Relaxed structures from a DFT study of the gas-phase abstraction WCl5 + CH3 → WCl4 + CH3Cl

They can include metastable forms and fragments. Learned potentials proposed many of the starting structures.

A free molecule (4 Cl and 1 W atoms, triplet), relaxed in ωB97X-D3(BJ):
5
pbc="F F F"
W 0.001 0 0
Cl -1.06 -1.96 -0.257
Cl 1.529 0.242 -1.626
Cl -1.488 1.675 -0.115
Cl 1.019 0.043 1.999

A free molecule (4 Cl and 1 W atoms, singlet), relaxed in ωB97X-D3(BJ):
5
pbc="F F F"
W -0.001 0.001 0
Cl 2.187 0.375 -0.313
Cl -0.401 -1.156 1.878
Cl -0.757 -1.205 -1.732
Cl -1.03 1.985 0.167

The products' complex (1 C, 5 Cl, 3 H and 1 W atoms, triplet), relaxed in ωB97X-D3(BJ):
10
pbc="F F F"
W -0.168 0.348 1.54
Cl 2.019 0.478 0.967
Cl -0.048 1.764 3.318
Cl -0.922 -1.457 2.673
Cl -1.617 1.593 0.323
Cl -0.339 -1.352 -0.442
C 0.195 -0.464 -1.894
H -0.477 0.39 -2.027
H 0.13 -1.162 -2.736
H 1.227 -0.139 -1.722

The reactants' complex (1 C, 5 Cl, 3 H and 1 W atoms, triplet), relaxed in ωB97X-D3(BJ):
10
pbc="F F F"
W 0.912 -0.245 0.614
Cl 2.744 -0.756 1.712
Cl -0.266 0.971 2.154
Cl -0.475 -1.992 1.124
Cl 1.475 1.747 -0.359
Cl 1.301 -1.257 -1.402
C -1.332 0.357 -0.904
H -1.722 -0.656 -1.017
H -0.844 0.82 -1.764
H -1.791 1.01 -0.158
